Relaxed structures: P63/mmc Ti2AlN(0001) on Cmcm LaRh(010)

15 cells of Ti2AlN(0001) on 7 of LaRh(010), with [1-210] along [10-2]; the film is strained by +2.0% and −3.0% in the plane and +0.4% along its normal. The learned potential PET-MAD placed the film on the substrate, for up to three pairs of terminations. DFT then relaxed up to 6 Å on each side of the interface, with the rest of the substrate held and the rest of the film rigid, and the same atoms of each slab alone.

The interface (30 Al, 28 La, 30 N, 28 Rh and 60 Ti atoms), relaxed in r2SCAN+rVV10:
176
Lattice="3.966 8.1957 0 -11.8979 4.0978 0 0 0 35.84" pbc="T T F"
La -1.988 1.028 6.573
La -9.92 5.126 6.573
La -5.954 5.126 6.573
La -1.988 5.126 6.573
La 1.978 5.126 6.573
La -5.954 9.224 6.573
La -1.988 9.224 6.573
Rh -7.944 3.072 7.146
Rh -3.978 3.072 7.146
Rh -0.012 3.072 7.146
Rh -7.944 7.17 7.146
Rh -3.978 7.17 7.146
Rh -0.012 7.17 7.146
Rh -7.944 11.267 7.146
Rh 0 1.025 9.152
Rh -7.932 5.122 9.152
Rh -3.966 5.122 9.152
Rh -0.001 5.122 9.152
Rh -7.932 9.22 9.152
Rh -3.966 9.22 9.152
Rh -0.001 9.22 9.152
La -5.954 3.076 9.675
La -1.988 3.076 9.675
La -9.92 7.174 9.675
La -5.954 7.174 9.675
La -1.988 7.174 9.675
La 1.978 7.174 9.675
La -5.954 11.272 9.675
La -0.074 1.103 12.11
La -3.766 5.123 12.188
La -0.057 5.208 12.193
La -3.966 9.135 12.173
La -0.034 9.28 12.171
La -8.102 5.073 12.282
La -7.872 9.204 12.273
Rh -5.908 6.847 12.756
Rh 1.985 7.037 12.811
Rh -10 7.179 12.767
Rh -5.916 11.091 12.872
Rh -1.904 2.953 13.03
Rh -1.958 7.555 13.065
Rh -5.898 3.806 13.261
La -7.712 12.022 15.108
La -4.188 2.965 15.172
La -4.321 6.885 15.233
La -7.841 7.263 15.188
La 0.629 7.52 15.185
La -3.753 10.642 15.174
La 0.486 3.628 15.265
Rh -2.049 5.287 15.889
Rh -1.639 2.253 16.021
Rh -6.319 4.93 16.037
Rh -1.801 8.109 16.011
Rh -6.169 9.59 16.019
Rh -9.271 4.918 16.145
Rh 2.672 5.691 16.07
Ti -2.889 1.67 18.115
Ti 0.019 1.93 18.098
Ti -10.254 3.622 18.106
Ti -7.371 3.924 18.124
Ti -4.511 4.191 18.118
Ti -1.575 4.38 18.053
Ti -8.997 6.342 18.136
Ti -6.065 6.622 18.119
Ti -3.113 6.881 18.123
Ti -0.272 7.147 18.14
Ti 2.65 7.419 18.113
Ti -7.647 9.082 18.096
Ti -4.758 9.318 18.11
Ti -1.845 9.604 18.073
Ti 1.373 4.721 18.158
N -1.391 0.963 19.288
N -5.881 3.16 19.276
N -2.979 3.412 19.257
N -0.06 3.673 19.292
N -10.371 5.332 19.31
N -7.472 5.623 19.302
N -4.557 5.891 19.282
N -1.648 6.135 19.282
N 1.256 6.429 19.302
N -9.059 8.076 19.32
N -6.139 8.35 19.299
N -3.228 8.611 19.281
N -0.35 8.879 19.282
N -7.734 10.793 19.279
N -4.824 11.06 19.281
Ti -4.384 2.422 20.441
Ti -1.473 2.691 20.429
Ti -3.05 5.141 20.442
Ti -6.228 10.071 20.448
Ti -3.313 10.345 20.447
Ti 1.433 2.961 20.463
Ti -11.784 4.325 20.458
Ti -8.871 4.595 20.464
Ti -5.961 4.888 20.452
Ti -0.156 5.41 20.453
Ti 2.761 5.706 20.456
Ti -7.551 7.345 20.467
Ti -4.635 7.604 20.453
Ti -1.736 7.88 20.453
Ti 1.167 8.153 20.458
Al -2.845 1.672 22.69
Al 0.064 1.945 22.69
Al -10.248 3.584 22.69
Al -7.339 3.857 22.69
Al -4.431 4.13 22.69
Al -1.523 4.404 22.69
Al 1.386 4.677 22.69
Al -8.926 6.316 22.69
Al -6.017 6.589 22.69
Al -3.109 6.862 22.69
Al -0.2 7.135 22.69
Al 2.708 7.409 22.69
Al -7.604 9.048 22.69
Al -4.695 9.321 22.69
Al -1.787 9.594 22.69
Ti -4.358 2.406 24.901
Ti -1.45 2.68 24.901
Ti -11.761 4.319 24.901
Ti -8.853 4.592 24.901
Ti -5.945 4.865 24.901
Ti -3.036 5.138 24.901
Ti -0.128 5.412 24.901
Ti -10.439 7.051 24.901
Ti -7.531 7.324 24.901
Ti -4.623 7.597 24.901
Ti -1.714 7.87 24.901
Ti 1.194 8.143 24.901
Ti -9.117 9.783 24.901
Ti -6.209 10.056 24.901
Ti -3.301 10.329 24.901
N -1.369 0.954 26.07
N -5.864 3.14 26.07
N -2.955 3.413 26.07
N -0.047 3.686 26.07
N -10.359 5.325 26.07
N -7.45 5.598 26.07
N -4.542 5.872 26.07
N -1.633 6.145 26.07
N 1.275 6.418 26.07
N -9.037 8.057 26.07
N -6.128 8.33 26.07
N -3.22 8.603 26.07
N -0.311 8.877 26.07
N -7.715 10.789 26.07
N -4.806 11.062 26.07
Ti -2.873 1.684 27.244
Ti 0.036 1.957 27.244
Ti -10.276 3.596 27.244
Ti -7.368 3.869 27.244
Ti -4.459 4.143 27.244
Ti -1.551 4.416 27.244
Ti 1.358 4.689 27.244
Ti -8.954 6.328 27.244
Ti -6.046 6.601 27.244
Ti -3.137 6.875 27.244
Ti -0.229 7.148 27.244
Ti 2.679 7.421 27.244
Ti -7.632 9.06 27.244
Ti -4.724 9.333 27.244
Ti -1.815 9.606 27.244
Al 0.105 0.237 29.478
Al -4.389 2.422 29.478
Al -1.481 2.696 29.478
Al 1.427 2.969 29.478
Al -8.884 4.608 29.478
Al -5.976 4.881 29.478
Al -3.068 5.154 29.478
Al -0.159 5.427 29.478
Al 2.749 5.701 29.478
Al -7.562 7.34 29.478
Al -4.654 7.613 29.478
Al -1.746 7.886 29.478
Al 1.163 8.159 29.478
Al -6.24 10.072 29.478
Al -3.332 10.345 29.478

The strained slab of P63/mmc Ti2AlN(0001) alone (30 Al, 30 N and 60 Ti atoms), relaxed in r2SCAN+rVV10:
120
Lattice="3.966 8.1957 0 -11.8979 4.0978 0 0 0 25.6" pbc="T T F"
Ti -2.974 1.772 7.132
Ti -0.065 2.045 7.132
Ti -10.377 3.684 7.132
Ti -7.468 3.957 7.132
Ti -4.56 4.23 7.132
Ti -1.652 4.503 7.132
Ti 1.257 4.777 7.132
Ti -9.055 6.416 7.132
Ti -6.146 6.689 7.132
Ti -3.238 6.962 7.132
Ti -0.33 7.235 7.132
Ti 2.579 7.508 7.132
Ti -7.733 9.148 7.132
Ti -4.824 9.421 7.132
Ti -1.916 9.694 7.132
N -1.47 1.041 8.272
N -5.964 3.226 8.272
N -3.056 3.5 8.272
N -0.148 3.773 8.272
N -10.459 5.412 8.272
N -7.551 5.685 8.272
N -4.642 5.958 8.272
N -1.734 6.231 8.272
N 1.174 6.505 8.272
N -9.137 8.144 8.272
N -6.229 8.417 8.272
N -3.32 8.69 8.272
N -0.412 8.963 8.272
N -7.815 10.876 8.272
N -4.907 11.149 8.272
Ti 0.032 0.311 9.44
Ti -4.463 2.497 9.44
Ti -1.554 2.77 9.44
Ti 1.354 3.043 9.44
Ti -8.957 4.682 9.44
Ti -6.049 4.955 9.44
Ti -3.141 5.229 9.44
Ti -0.232 5.502 9.44
Ti 2.676 5.775 9.44
Ti -7.636 7.414 9.44
Ti -4.727 7.687 9.44
Ti -1.819 7.96 9.44
Ti 1.09 8.233 9.44
Ti -6.314 10.146 9.44
Ti -3.405 10.419 9.44
Al -2.932 1.754 11.682
Al -0.024 2.027 11.682
Al -10.336 3.666 11.682
Al -7.427 3.939 11.682
Al -4.519 4.212 11.682
Al -1.61 4.486 11.682
Al 1.298 4.759 11.682
Al -9.014 6.398 11.682
Al -6.105 6.671 11.682
Al -3.197 6.944 11.682
Al -0.288 7.217 11.682
Al 2.62 7.491 11.682
Al -7.691 9.13 11.682
Al -4.783 9.403 11.682
Al -1.875 9.676 11.682
Ti 0.049 0.303 13.893
Ti -4.446 2.489 13.893
Ti -1.538 2.762 13.893
Ti 1.371 3.035 13.893
Ti -8.941 4.674 13.893
Ti -6.033 4.947 13.893
Ti -3.124 5.22 13.893
Ti -0.216 5.494 13.893
Ti 2.692 5.767 13.893
Ti -7.619 7.406 13.893
Ti -4.711 7.679 13.893
Ti -1.802 7.952 13.893
Ti 1.106 8.226 13.893
Ti -6.297 10.138 13.893
Ti -3.389 10.411 13.893
N -1.457 1.036 15.062
N -5.952 3.222 15.062
N -3.043 3.495 15.062
N -0.135 3.768 15.062
N -10.446 5.407 15.062
N -7.538 5.68 15.062
N -4.63 5.954 15.062
N -1.721 6.227 15.062
N 1.187 6.5 15.062
N -9.124 8.139 15.062
N -6.216 8.412 15.062
N -3.308 8.685 15.062
N -0.399 8.959 15.062
N -7.802 10.871 15.062
N -4.894 11.144 15.062
Ti -2.961 1.766 16.236
Ti -0.052 2.039 16.236
Ti -10.364 3.678 16.236
Ti -7.456 3.951 16.236
Ti -4.547 4.225 16.236
Ti -1.639 4.498 16.236
Ti 1.27 4.771 16.236
Ti -9.042 6.41 16.236
Ti -6.133 6.683 16.236
Ti -3.225 6.957 16.236
Ti -0.317 7.23 16.236
Ti 2.592 7.503 16.236
Ti -7.72 9.142 16.236
Ti -4.812 9.415 16.236
Ti -1.903 9.688 16.236
Al 0.017 0.319 18.47
Al -4.477 2.504 18.47
Al -1.569 2.778 18.47
Al 1.339 3.051 18.47
Al -8.972 4.69 18.47
Al -6.064 4.963 18.47
Al -3.155 5.236 18.47
Al -0.247 5.51 18.47
Al 2.661 5.783 18.47
Al -7.65 7.422 18.47
Al -4.742 7.695 18.47
Al -1.833 7.968 18.47
Al 1.075 8.241 18.47
Al -6.328 10.154 18.47
Al -3.42 10.427 18.47

The interface (30 Al, 28 La, 30 N, 28 Rh and 60 Ti atoms), relaxed in r2SCAN+rVV10:
176
Lattice="3.966 8.1957 0 -11.8979 4.0978 0 0 0 35.84" pbc="T T F"
La -1.988 1.028 6.657
La -9.92 5.126 6.657
La -5.954 5.126 6.657
La -1.988 5.126 6.657
La 1.978 5.126 6.657
La -5.954 9.224 6.657
La -1.988 9.224 6.657
Rh -7.944 3.072 7.23
Rh -3.978 3.072 7.23
Rh -0.012 3.072 7.23
Rh -7.944 7.17 7.23
Rh -3.978 7.17 7.23
Rh -0.012 7.17 7.23
Rh -7.944 11.267 7.23
Rh 0 1.025 9.236
Rh -7.932 5.122 9.236
Rh -3.966 5.122 9.236
Rh -0.001 5.122 9.236
Rh -7.932 9.22 9.236
Rh -3.966 9.22 9.236
Rh -0.001 9.22 9.236
La -5.954 3.076 9.759
La -1.988 3.076 9.759
La -9.92 7.174 9.759
La -5.954 7.174 9.759
La -1.988 7.174 9.759
La 1.978 7.174 9.759
La -5.954 11.272 9.759
La -0.023 1.098 12.218
La -3.975 5.011 12.245
La 0.165 9.225 12.21
La -7.976 9.251 12.185
La -7.924 5.107 12.324
La -0.036 5.177 12.287
La -4.105 9.128 12.302
Rh -5.941 2.802 12.766
Rh -9.872 7.15 12.803
Rh -6.047 11.257 12.755
Rh -5.881 6.909 12.925
Rh 2.047 7.069 13.018
Rh -1.975 3.384 13.12
Rh -1.902 7.957 13.43
Rh -1.835 1.229 15.059
La -7.953 3.068 15.136
La 0.484 3.118 15.225
La -3.707 6.624 15.194
La 0.086 7.16 15.237
La -7.612 7.646 15.168
La -7.66 11.649 15.223
La -4.344 2.796 15.255
Rh -6.232 5.164 15.708
Rh 2.276 5.434 15.835
Rh -9.363 5.513 16.028
Rh -2.257 9.077 16.045
Rh -1.942 4.011 16.072
Rh -5.362 9.07 16.24
Al -1.824 0.686 17.655
Al -7.76 5.157 17.882
Al -5.001 5.306 17.908
Al -2.017 5.743 17.895
Al -9.451 7.581 17.893
Al -8.092 10.046 17.895
Al -6.276 2.706 17.956
Al -10.78 5 17.985
Al 0.97 5.822 17.966
Al -3.64 8.29 17.961
Al -0.746 8.573 17.97
Al -5.35 10.748 17.997
Al -3.237 3.115 18.105
Al -0.554 3.341 18.105
Al -6.411 7.802 18.086
Ti -3.595 6.458 20.127
Ti -0.665 6.731 20.136
Ti 2.247 7.012 20.142
Ti -3.305 1.284 20.16
Ti -0.433 1.549 20.164
Ti -7.813 3.447 20.156
Ti -4.902 3.718 20.19
Ti 0.923 4.257 20.199
Ti -9.394 5.897 20.221
Ti -6.489 6.16 20.224
Ti -8.083 8.612 20.186
Ti -5.166 8.932 20.234
Ti -2.264 9.194 20.239
Ti -6.774 11.374 20.172
Ti -1.986 4.033 20.288
N 2.321 5.285 21.345
N -2.176 7.452 21.339
N 0.735 7.738 21.318
N 3.627 8.014 21.336
N -4.81 1.998 21.363
N -1.916 2.276 21.373
N 0.989 2.534 21.359
N -9.327 4.173 21.354
N -6.412 4.44 21.368
N -3.514 4.746 21.371
N -0.572 5.024 21.374
N -7.994 6.906 21.369
N -5.083 7.187 21.364
N -6.686 9.648 21.362
N -3.768 9.931 21.374
Ti -6.329 2.729 22.538
Ti -3.424 3 22.545
Ti -0.5 3.276 22.546
Ti -10.834 4.911 22.526
Ti -7.919 5.177 22.541
Ti -5.003 5.464 22.537
Ti -2.096 5.753 22.536
Ti 0.816 6.02 22.521
Ti -9.499 7.648 22.537
Ti -6.596 7.916 22.538
Ti -3.68 8.183 22.535
Ti -0.764 8.46 22.517
Ti 2.131 8.739 22.516
Ti -8.184 10.383 22.521
Ti -5.272 10.657 22.533
Al -3.373 1.294 24.761
Al -0.465 1.567 24.761
Al -7.868 3.48 24.761
Al -4.959 3.753 24.761
Al -2.051 4.026 24.761
Al 0.857 4.299 24.761
Al -9.454 5.939 24.761
Al -6.546 6.212 24.761
Al -3.637 6.485 24.761
Al -0.729 6.758 24.761
Al 2.179 7.031 24.761
Al -8.132 8.67 24.761
Al -5.224 8.944 24.761
Al -2.315 9.217 24.761
Al -6.81 11.402 24.761
Ti -6.351 2.741 26.982
Ti -3.442 3.015 26.982
Ti -0.534 3.288 26.982
Ti -10.845 4.927 26.982
Ti -7.937 5.2 26.982
Ti -5.029 5.473 26.982
Ti -2.12 5.746 26.982
Ti 0.788 6.02 26.982
Ti -9.523 7.659 26.982
Ti -6.615 7.932 26.982
Ti -3.707 8.205 26.982
Ti -0.798 8.478 26.982
Ti 2.11 8.751 26.982
Ti -8.201 10.391 26.982
Ti -5.293 10.664 26.982
N -4.847 2.011 28.146
N -1.938 2.284 28.146
N 0.97 2.557 28.146
N -9.341 4.196 28.146
N -6.433 4.469 28.146
N -3.525 4.742 28.146
N -0.616 5.016 28.146
N 2.292 5.289 28.146
N -8.02 6.928 28.146
N -5.111 7.201 28.146
N -2.203 7.474 28.146
N 0.706 7.748 28.146
N 3.614 8.021 28.146
N -6.698 9.66 28.146
N -3.789 9.933 28.146
Ti -3.348 1.278 29.309
Ti -0.439 1.551 29.309
Ti -7.843 3.464 29.309
Ti -4.934 3.737 29.309
Ti -2.026 4.01 29.309
Ti 0.882 4.283 29.309
Ti -9.429 5.922 29.309
Ti -6.521 6.196 29.309
Ti -3.612 6.469 29.309
Ti -0.704 6.742 29.309
Ti 2.204 7.015 29.309
Ti -8.107 8.654 29.309
Ti -5.199 8.927 29.309
Ti -2.29 9.2 29.309
Ti -6.785 11.386 29.309

The strained slab of P63/mmc Ti2AlN(0001) alone (30 Al, 30 N and 60 Ti atoms), relaxed in r2SCAN+rVV10:
120
Lattice="3.966 8.1957 0 -11.8979 4.0978 0 0 0 25.6" pbc="T T F"
Al -6.277 2.697 7.119
Al -3.368 2.971 7.119
Al -0.46 3.244 7.118
Al -10.771 4.883 7.119
Al -7.863 5.156 7.118
Al -4.955 5.429 7.119
Al -2.046 5.702 7.119
Al 0.862 5.976 7.119
Al -9.45 7.615 7.119
Al -6.541 7.888 7.119
Al -3.633 8.161 7.119
Al -0.724 8.434 7.118
Al 2.184 8.707 7.119
Al -8.127 10.347 7.119
Al -5.219 10.62 7.119
Ti -3.304 1.253 9.341
Ti -0.396 1.526 9.341
Ti -7.799 3.438 9.341
Ti -4.891 3.711 9.341
Ti -1.982 3.984 9.341
Ti 0.926 4.257 9.341
Ti -9.385 5.897 9.341
Ti -6.477 6.17 9.341
Ti -3.569 6.443 9.341
Ti -0.66 6.716 9.341
Ti 2.248 6.989 9.341
Ti -8.063 8.629 9.341
Ti -5.155 8.902 9.341
Ti -2.247 9.175 9.341
Ti -6.741 11.361 9.341
N -4.811 1.985 10.527
N -1.903 2.259 10.527
N 1.006 2.532 10.527
N -9.306 4.171 10.527
N -6.398 4.444 10.527
N -3.489 4.717 10.527
N -0.581 4.99 10.527
N 2.328 5.263 10.527
N -7.984 6.903 10.527
N -5.076 7.176 10.527
N -2.167 7.449 10.527
N 0.741 7.722 10.527
N 3.65 7.995 10.527
N -6.662 9.635 10.527
N -3.754 9.908 10.527
Ti -6.317 2.717 11.696
Ti -3.409 2.99 11.696
Ti -0.501 3.264 11.696
Ti -10.812 4.903 11.696
Ti -7.904 5.176 11.696
Ti -4.995 5.449 11.696
Ti -2.087 5.722 11.696
Ti 0.821 5.995 11.696
Ti -9.49 7.635 11.696
Ti -6.582 7.908 11.696
Ti -3.674 8.181 11.696
Ti -0.765 8.454 11.696
Ti 2.143 8.727 11.696
Ti -8.168 10.367 11.696
Ti -5.26 10.64 11.696
Al -3.353 1.277 13.92
Al -0.444 1.55 13.92
Al -7.847 3.462 13.92
Al -4.939 3.735 13.92
Al -2.031 4.009 13.92
Al 0.878 4.282 13.92
Al -9.434 5.921 13.92
Al -6.525 6.194 13.92
Al -3.617 6.467 13.92
Al -0.709 6.74 13.92
Al 2.2 7.014 13.92
Al -8.112 8.653 13.92
Al -5.203 8.926 13.92
Al -2.295 9.199 13.92
Al -6.79 11.385 13.92
Ti -6.33 2.724 16.142
Ti -3.422 2.997 16.142
Ti -0.513 3.27 16.142
Ti -10.825 4.909 16.142
Ti -7.917 5.182 16.142
Ti -5.008 5.456 16.142
Ti -2.1 5.729 16.142
Ti 0.809 6.002 16.142
Ti -9.503 7.641 16.142
Ti -6.595 7.914 16.142
Ti -3.686 8.188 16.142
Ti -0.778 8.461 16.142
Ti 2.131 8.734 16.142
Ti -8.181 10.373 16.142
Ti -5.273 10.646 16.142
N -4.826 1.993 17.305
N -1.918 2.266 17.305
N 0.99 2.539 17.305
N -9.321 4.178 17.305
N -6.413 4.452 17.305
N -3.504 4.725 17.305
N -0.596 4.998 17.305
N 2.312 5.271 17.305
N -7.999 6.91 17.305
N -5.091 7.184 17.305
N -2.182 7.457 17.305
N 0.726 7.73 17.305
N 3.634 8.003 17.305
N -6.677 9.642 17.305
N -3.769 9.915 17.305
Ti -3.328 1.26 18.469
Ti -0.419 1.534 18.469
Ti -7.822 3.446 18.469
Ti -4.914 3.719 18.469
Ti -2.006 3.992 18.469
Ti 0.903 4.265 18.469
Ti -9.409 5.905 18.469
Ti -6.5 6.178 18.469
Ti -3.592 6.451 18.469
Ti -0.683 6.724 18.469
Ti 2.225 6.997 18.469
Ti -8.087 8.637 18.469
Ti -5.178 8.91 18.469
Ti -2.27 9.183 18.469
Ti -6.765 11.368 18.469
